Relaxed surfaces of ZrTaC2 (P63/mmc)

Miller indices refer to the conventional cell with roughly a = 3.2 Å, c = 11.0 Å. A slab's termination, or an adsorbate's site, needn't be the most stable one. Unless it was free, the lattice is the bulk crystal's, which may come from another functional.

A (10-10) slab (16 C, 8 Ta and 8 Zr atoms), relaxed in r2SCAN:
32
Lattice="3.2121 0 0 0 10.7266 0 0 0 27.0544" pbc="T T F"
Ta 1.606 8.045 7.846
C 0 6.676 8.367
C 0 9.414 8.367
Zr 1.606 5.379 9.407
Zr 1.606 10.71 9.407
C 0 1.381 10.267
C 0 3.983 10.267
Ta 0 8.045 10.303
Ta 1.606 2.682 11.128
C 1.606 6.701 11.202
C 1.606 9.389 11.202
Zr 0 0.014 12.164
Zr 0 5.349 12.164
Ta 1.606 8.045 13.031
C 1.606 1.401 13.055
C 1.606 3.962 13.055
Ta 0 2.682 14.024
C 0 6.765 13.999
C 0 9.325 13.999
Zr 1.606 5.378 14.89
Zr 1.606 10.712 14.89
C 0 1.338 15.852
C 0 4.026 15.852
Ta 0 8.045 15.926
Ta 1.606 2.682 16.752
C 1.606 6.744 16.787
C 1.606 9.346 16.787
Zr 0 0.016 17.648
Zr 0 5.347 17.648
C 1.606 1.313 18.687
C 1.606 4.051 18.687
Ta 0 2.682 19.208

A (10-13) slab (40 C, 20 Ta and 20 Zr atoms), relaxed in r2SCAN:
80
Lattice="6.4243 0 0 1.6061 13.5906 0 0 0 25.9778" pbc="T T F"
Zr 1.607 13.557 7.62
C 4.82 10.995 8.249
C 1.606 11.348 8.171
C 3.214 4.103 8.437
C 6.423 4.139 8.48
Ta 1.585 2.767 8.643
Ta 4.839 2.764 8.643
Zr 1.604 6.057 8.647
C 3.19 7.624 8.59
C 6.447 7.623 8.574
Zr 4.82 6.04 8.657
Ta 4.819 9.18 8.934
Ta 1.606 9.294 8.867
C 1.574 0.54 8.962
C 4.852 0.539 8.961
Zr 3.266 11.889 9.602
Zr 6.373 11.887 9.604
C 3.185 9.628 10.331
C 6.452 9.628 10.336
Ta 3.213 0.949 10.524
Ta 6.423 0.952 10.644
C 1.591 2.607 10.689
C 4.833 2.606 10.69
Zr 3.211 4.3 10.867
Zr 6.425 4.312 10.889
C 1.609 5.915 10.876
C 4.816 5.928 10.879
Ta 3.197 7.5 11.018
Ta 6.441 7.513 11.013
C 4.818 12.416 11.238
C 1.606 12.424 11.25
Zr 1.608 10.227 11.902
Zr 4.816 10.216 11.922
C 1.603 7.944 12.503
C 4.821 7.941 12.494
C 3.212 0.853 12.845
Ta 3.212 12.861 12.784
Ta 6.425 12.861 12.784
C 6.424 0.875 12.873
Zr 1.606 2.525 12.989
Zr 4.818 2.525 12.989
C 3.212 4.174 13.104
C 6.424 4.197 13.133
Ta 1.606 5.779 13.194
Ta 4.817 5.78 13.194
C 3.215 10.697 13.475
C 6.422 10.7 13.484
Zr 3.211 8.413 14.076
Zr 6.426 8.425 14.055
C 3.212 6.216 14.728
C 6.425 6.224 14.74
Ta 1.621 11.14 14.96
Ta 4.802 11.127 14.965
Zr 3.212 0.737 15.089
Zr 6.425 0.75 15.111
C 3.209 12.726 15.102
C 6.427 12.713 15.099
C 1.621 2.443 15.288
C 4.803 2.444 15.288
Ta 3.213 4.098 15.334
Ta 6.424 4.101 15.453
C 1.633 9.013 15.647
C 4.791 9.012 15.642
Zr 1.552 6.752 16.376
Zr 4.869 6.753 16.374
C 1.638 4.51 17.016
C 4.784 4.511 17.017
Ta 6.423 9.461 17.044
Ta 3.212 9.346 17.111
Ta 1.627 2.283 17.335
Ta 4.798 2.286 17.334
Zr 3.214 12.584 17.331
Zr 6.423 12.6 17.321
C 1.628 11.017 17.388
C 4.796 11.018 17.403
C 3.213 0.911 17.498
C 6.422 0.947 17.541
C 6.422 7.646 17.729
C 3.212 7.293 17.807
Zr 3.211 5.084 18.358

A (10-14) slab (24 C, 12 Ta and 12 Zr atoms), relaxed in r2SCAN:
48
Lattice="3.2121 0 0 0 15.4556 0 0 0 25.9403" pbc="T T F"
Ta 0 0.563 7.812
C 1.606 1.937 7.776
C 0 13.759 7.922
Zr 0 3.844 8.209
Zr 0 11.527 8.242
C 1.606 5.426 8.349
C 0 9.013 8.459
Ta 0 6.995 8.884
Ta 1.606 13.955 9.328
C 1.606 11.73 9.693
C 0 0.196 9.785
Zr 1.606 9.433 10.041
Zr 1.606 1.822 10.199
C 0 3.411 10.39
C 1.606 7.141 10.372
Ta 1.606 4.96 10.74
Ta 0 11.964 11.356
C 1.606 13.53 11.638
C 0 9.735 11.703
Zr 0 7.469 12.037
Zr 0 15.154 12.007
C 0 5.168 12.283
C 1.606 1.348 12.393
Ta 0 2.939 12.673
Ta 1.606 9.948 13.267
C 0 11.538 13.547
C 1.606 7.718 13.657
Zr 1.606 5.417 13.903
Zr 1.606 13.188 13.934
C 1.606 3.151 14.237
C 0 14.812 14.303
Ta 1.606 0.922 14.585
Ta 0 7.926 15.201
C 0 5.746 15.568
C 1.606 9.475 15.55
Zr 0 11.064 15.741
Zr 0 3.453 15.899
C 0 1.157 16.247
C 1.606 12.69 16.156
Ta 0 14.387 16.612
Ta 1.606 5.892 17.057
C 1.606 3.874 17.481
C 0 7.461 17.592
Zr 1.606 1.359 17.698
Zr 1.606 9.043 17.731
C 1.606 14.583 18.018
Ta 1.606 12.324 18.128
C 0 10.95 18.164

A (11-27) slab (40 C, 20 Ta and 20 Zr atoms), relaxed in r2SCAN with the first 30 atoms held:
80
Lattice="5.5636 0 0 2.7818 15.5388 0 0 0 25.9796" pbc="T T F"
C 6.491 9.935 10.933
Ta 1.855 7.878 11.103
C 6.491 5.82 11.273
Zr 5.564 3.702 11.38
C 4.636 1.585 11.488
Ta 6.491 15.066 11.658
C 7.418 13.008 11.827
Zr 2.782 10.891 11.935
C 3.709 8.773 12.042
Ta 4.636 6.716 12.212
C 3.709 4.658 12.382
Zr 2.782 2.54 12.489
C 1.855 0.423 12.596
Ta 3.709 13.904 12.766
C 4.636 11.846 12.936
Zr 5.564 9.729 13.043
C 6.491 7.611 13.151
Ta 1.855 5.554 13.321
C 0.927 3.496 13.49
Zr 5.564 1.378 13.598
C 7.418 14.8 13.705
Ta 6.491 12.742 13.875
C 7.418 10.684 14.045
Zr 2.782 8.567 14.152
C 3.709 6.449 14.259
Ta 4.636 4.392 14.429
C 3.709 2.334 14.599
Zr 2.782 0.216 14.706
C 4.636 13.638 14.814
Ta 3.709 11.58 14.984
Zr 2.974 15.528 7.578
C 3.806 13.464 7.693
C 3.556 9.477 7.93
Ta 4.487 11.484 7.986
Zr 2.664 7.387 8.128
C 1.725 5.03 8.193
C 1.9 0.983 8.348
Ta 1.005 3.131 8.51
C 6.365 12.073 8.654
Zr 5.559 14.407 8.732
C 6.453 8.164 8.97
Ta 7.392 10.227 9.016
C 4.719 3.729 9.209
Zr 5.613 6.058 9.25
Ta 3.706 1.872 9.52
C 7.479 15.365 9.483
Zr 2.748 13.263 9.763
Ta 4.65 9.016 9.939
C 3.659 11.171 9.865
C 3.696 7.002 10.043
Zr 2.814 4.907 10.252
C 1.876 2.765 10.375
Ta 0.928 0.695 10.558
C 4.637 14.177 10.71
Zr 5.549 12.077 10.902
C 4.632 9.527 15.132
Zr 5.573 7.358 15.205
C 0.945 5.258 15.454
Ta 1.886 3.263 15.578
C 0.896 1.109 15.664
Zr 2.745 14.549 15.82
C 7.419 12.462 16.033
Ta 6.463 10.46 16.112
C 1.874 8.323 16.206
Ta 4.649 2.086 16.543
C 3.732 4.093 16.531
Zr 2.819 6.179 16.495
Zr 5.504 13.412 16.836
C 3.596 0.231 16.89
Ta 3.686 9.23 17.055
C 4.666 11.303 17.101
C 4.693 7.4 17.425
Zr 5.66 4.975 17.504
Ta 1.725 0.799 17.577
C 0.801 2.799 17.573
C 3.807 14.449 17.867
Zr 2.891 12.088 17.951
Ta 6.548 8.086 18.1
C 2.035 10.063 18.133
C 1.658 6.299 18.398

A (10-12) slab (40 C, 20 Ta and 20 Zr atoms), relaxed in r2SCAN with the first 28 atoms held:
80
Lattice="6.4243 0 0 0 12.0836 0 0 0 27.347" pbc="T T F"
Zr 1.606 0.919 11.43
Zr 4.818 0.919 11.43
Zr 0 6.96 11.43
Zr 3.212 6.96 11.43
C 0 11.347 11.616
C 3.212 11.347 11.616
Ta 1.606 9.768 11.841
Ta 4.818 9.768 11.841
C 0 4.878 12.439
C 3.212 4.878 12.439
C 1.606 7.762 12.89
C 4.818 7.762 12.89
Ta 0 2.872 13.488
Ta 3.212 2.872 13.488
C 1.606 1.293 13.713
C 4.818 1.293 13.713
Zr 1.606 5.68 13.899
Zr 4.818 5.68 13.899
Zr 0 11.721 13.899
Zr 3.212 11.721 13.899
C 1.606 10.066 14.085
C 4.818 10.066 14.085
Ta 0 8.487 14.311
Ta 3.212 8.487 14.311
C 1.606 3.597 14.908
C 4.818 3.597 14.908
C 0 6.481 15.36
C 3.212 6.481 15.36
C 0 7.27 7.709
C 1.602 11.02 8.277
C 4.823 11.027 8.288
C 1.629 3.81 8.638
C 4.797 3.81 8.639
Ta 0.001 5.514 8.653
C 1.61 0.359 8.799
C 4.815 0.36 8.8
Ta 3.213 5.259 8.786
Zr 3.213 2.197 8.92
Zr 0.001 2.267 8.944
Zr 1.537 8.33 8.881
Zr 4.886 8.323 8.889
Ta 0.004 11.084 9.488
Ta 3.209 11.058 9.487
C 1.601 6.197 9.947
C 4.826 6.2 9.947
C 0 9.004 10.324
C 3.213 9.022 10.347
Ta 1.66 4.133 11.015
Ta 4.767 4.13 11.017
C 3.212 2.53 11.169
C 0.001 2.565 11.157
Ta 1.604 1.587 15.937
Ta 4.819 1.577 15.926
C 3.228 12.068 16.169
C 6.407 12.07 16.168
Zr 1.605 10.34 16.284
Zr 4.817 10.404 16.31
Zr 3.222 4.373 16.355
Zr 6.413 4.375 16.355
C 3.225 8.793 16.601
C 6.41 8.79 16.598
Ta 1.608 7.181 16.785
Ta 4.815 7.194 16.787
C 0.017 2.325 17.415
C 3.194 2.325 17.416
C 1.605 5.096 17.884
C 4.818 5.081 17.912
Ta 0.15 0.206 18.255
Ta 3.06 0.206 18.254
Zr 1.605 3.006 18.745
C 1.605 10.812 18.669
Zr 4.818 2.769 18.809
Zr 0.018 9.111 18.81
Zr 3.193 9.113 18.811
C 4.817 11.08 18.915
Ta 3.231 6.039 19.029
Ta 6.405 6.038 19.029
C 1.605 7.529 19.138
C 4.817 7.526 19.16
C 4.817 0.416 19.316

A (10-15) slab (56 C, 28 Ta and 28 Zr atoms), relaxed in r2SCAN:
112
Lattice="3.2121 0 0 0 35.1294 0 0 0 26.8917" pbc="T T F"
Zr 0 3.711 7.587
C 1.606 5.115 7.909
C 1.606 26.291 8.336
C 1.606 30.917 8.288
C 0 13.283 8.448
Zr 1.606 28.669 8.417
Ta 1.606 33.096 8.431
C 0 8.608 8.507
Zr 0 11.017 8.537
Ta 1.606 24.286 8.474
C 0 34.471 8.549
Ta 0 15.478 8.581
C 0 22.995 8.596
Ta 0 6.583 8.716
C 1.606 16.84 8.7
Zr 1.606 1.111 9.15
Zr 0 18.608 9.351
C 0 2.718 9.562
C 1.606 20.166 9.644
Ta 0 30.922 9.767
Ta 1.606 13.296 9.896
C 0 23.936 9.914
C 0 28.686 9.879
C 1.606 11.076 10.005
Zr 0 26.423 10.018
Ta 1.606 4.229 10.202
C 1.606 6.48 10.167
Zr 1.606 8.798 10.152
Ta 0 21.589 10.167
C 1.606 32.521 10.375
C 0 14.91 10.524
Zr 0 34.077 10.95
Zr 1.606 16.458 11.114
C 1.606 0.517 11.301
C 0 18.019 11.507
Ta 1.606 28.727 11.543
C 1.606 26.433 11.635
Ta 0 11.124 11.677
Zr 1.606 24.12 11.722
Ta 0 2.02 11.771
C 0 4.266 11.762
C 0 8.875 11.815
C 1.606 21.773 11.753
Zr 0 6.586 11.877
Ta 1.606 19.528 11.968
C 0 30.234 11.989
C 1.606 12.626 12.137
Zr 1.606 31.802 12.524
Zr 0 14.183 12.679
C 0 33.384 13.076
C 1.606 15.785 13.237
Ta 0 26.483 13.204
C 0 24.2 13.325
C 1.606 2.055 13.393
Zr 1.606 4.348 13.446
Ta 1.606 8.89 13.383
Zr 0 21.913 13.446
C 1.606 6.641 13.499
Ta 1.606 34.935 13.508
C 0 19.625 13.567
Ta 0 17.342 13.687
C 1.606 28.04 13.655
C 0 10.441 13.816
Zr 0 29.642 14.213
Zr 1.606 12.023 14.368
C 1.606 31.199 14.755
C 0 13.591 14.903
Ta 1.606 24.297 14.924
Zr 0 2.11 15.015
C 0 4.429 15.129
Ta 0 6.675 15.12
C 1.606 22.052 15.139
C 0 34.95 15.076
Zr 1.606 19.705 15.17
Ta 0 32.701 15.214
Ta 1.606 15.098 15.349
C 1.606 17.392 15.256
C 0 25.806 15.385
C 1.606 8.178 15.59
Zr 1.606 27.367 15.778
Zr 0 9.748 15.942
C 0 28.915 16.367
C 1.606 11.304 16.517
C 1.606 2.215 16.725
Ta 1.606 4.467 16.69
Ta 0 22.236 16.725
Zr 1.606 35.027 16.74
Zr 0 17.402 16.873
C 1.606 32.749 16.887
C 0 15.139 17.013
C 0 19.889 16.978
Ta 1.606 30.529 16.996
Ta 0 12.903 17.124
C 1.606 23.66 17.248
C 0 5.977 17.33
Zr 0 25.217 17.541
Zr 1.606 7.584 17.742
Ta 0 2.113 18.176
C 1.606 26.985 18.192
C 0 9.354 18.343
C 0 20.83 18.296
Ta 0 28.348 18.311
C 0 0.088 18.385
Ta 1.606 19.539 18.418
C 0 30.542 18.444
Zr 0 32.808 18.355
Ta 1.606 10.729 18.46
Zr 1.606 15.156 18.474
C 1.606 12.908 18.604
C 1.606 17.534 18.555
C 1.606 3.581 18.983
Zr 0 4.985 19.305

A (10-13) slab (20 C, 10 Ta and 10 Zr atoms), relaxed in r2SCAN with the first 15 atoms held:
40
Lattice="3.2121 0 0 1.6061 13.5906 0 0 0 25.364" pbc="T T F"
C 3.212 7.281 10.663
Zr 3.212 5.05 11.277
C 3.212 2.819 11.891
Ta 1.606 7.736 12.192
C 3.212 9.329 12.257
Zr 1.606 10.991 12.375
C 3.212 12.653 12.493
Ta 3.212 0.656 12.558
C 1.606 5.573 12.859
Zr 1.606 3.342 13.473
C 1.606 1.11 14.087
Ta 3.212 6.028 14.388
C 1.606 7.621 14.453
Zr 3.212 9.283 14.571
C 1.606 10.945 14.689
C 3.212 5.849 7.6
C 3.212 12.524 7.879
Zr 3.212 0.869 8.042
C 1.606 2.419 7.971
Ta 1.606 11.183 8.09
Ta 3.212 4.011 8.284
C 1.606 9.098 8.575
Zr 1.606 6.695 8.776
C 1.606 4.469 9.707
Ta 3.212 9.314 9.952
C 1.606 11.129 10.115
C 3.212 0.785 10.26
Zr 3.212 12.778 10.276
Ta 1.606 2.358 10.414
Ta 3.212 12.571 14.795
C 3.212 3.884 15.054
Zr 3.212 1.659 15.621
C 1.606 13.061 16.392
Ta 1.606 4.251 16.509
Zr 1.606 7.451 16.706
C 3.212 5.848 16.807
Ta 1.606 10.756 16.806
C 3.212 9.39 16.936
C 1.606 2.226 17.186
Zr 1.606 0.07 17.74

A (11-27) slab (40 C, 20 Ta and 20 Zr atoms), relaxed in r2SCAN with the first 30 atoms held:
80
Lattice="5.5636 0 0 2.7818 15.5388 0 0 0 25.917" pbc="T T F"
Zr 2.782 10.891 10.933
C 3.709 8.773 11.041
Ta 4.636 6.716 11.211
C 3.709 4.658 11.38
Zr 2.782 2.54 11.488
C 1.855 0.423 11.595
Ta 3.709 13.904 11.765
C 4.636 11.846 11.935
Zr 5.564 9.729 12.042
C 6.491 7.611 12.149
Ta 1.855 5.554 12.319
C 0.927 3.496 12.489
Zr 5.564 1.378 12.596
C 7.418 14.8 12.704
Ta 6.491 12.742 12.874
C 7.418 10.684 13.043
Zr 2.782 8.567 13.151
C 3.709 6.449 13.258
Ta 4.636 4.392 13.428
C 3.709 2.334 13.598
Zr 2.782 0.216 13.705
C 4.636 13.638 13.812
Ta 3.709 11.58 13.982
C 4.636 9.522 14.152
Zr 5.564 7.405 14.259
C 6.491 5.287 14.367
Ta 1.855 3.23 14.537
C 0.927 1.172 14.706
Zr 2.782 14.593 14.814
C 7.418 12.476 14.921
C 2.033 0.865 7.672
Zr 5.74 14.502 7.7
C 6.59 12.179 7.785
C 6.304 8.291 8.02
Ta 7.283 10.286 8.064
Zr 5.439 6.205 8.233
C 4.485 3.902 8.271
Ta 3.648 2.014 8.542
C 7.475 15.327 8.552
C 3.593 10.895 8.745
Zr 2.744 13.213 8.812
C 3.68 7.022 9.084
Ta 4.632 9.054 9.108
Ta 0.939 0.675 9.376
C 1.951 2.805 9.44
Zr 2.824 4.902 9.368
C 4.643 14.18 9.629
Zr 5.526 12.084 9.826
C 6.457 9.989 9.965
Ta 1.872 7.856 10.06
C 6.47 5.838 10.164
Zr 5.605 3.711 10.324
C 4.611 1.581 10.438
Ta 6.472 15.079 10.701
C 7.416 13.015 10.8
Ta 6.47 10.426 15.052
C 1.835 8.367 15.229
Zr 2.805 6.178 15.301
C 3.728 4.098 15.56
Ta 4.68 2.088 15.681
C 6.455 15.495 15.778
Zr 5.523 13.39 15.922
C 4.629 11.309 16.137
C 4.672 7.127 16.333
Ta 3.634 9.307 16.256
Zr 5.637 4.993 16.429
Ta 1.859 0.887 16.627
C 0.922 2.933 16.692
Zr 2.721 12.269 16.936
C 3.595 14.595 17.005
Ta 6.514 8.079 17.17
C 1.867 10.176 17.188
Zr 2.758 3.698 17.526
C 1.922 6.204 17.57
C 3.557 1.659 17.72
Ta 7.284 15.186 17.681
Zr 5.678 10.964 18.045
C 6.582 13.292 17.973
Ta 3.737 7.154 18.101
C 4.832 8.92 18.286
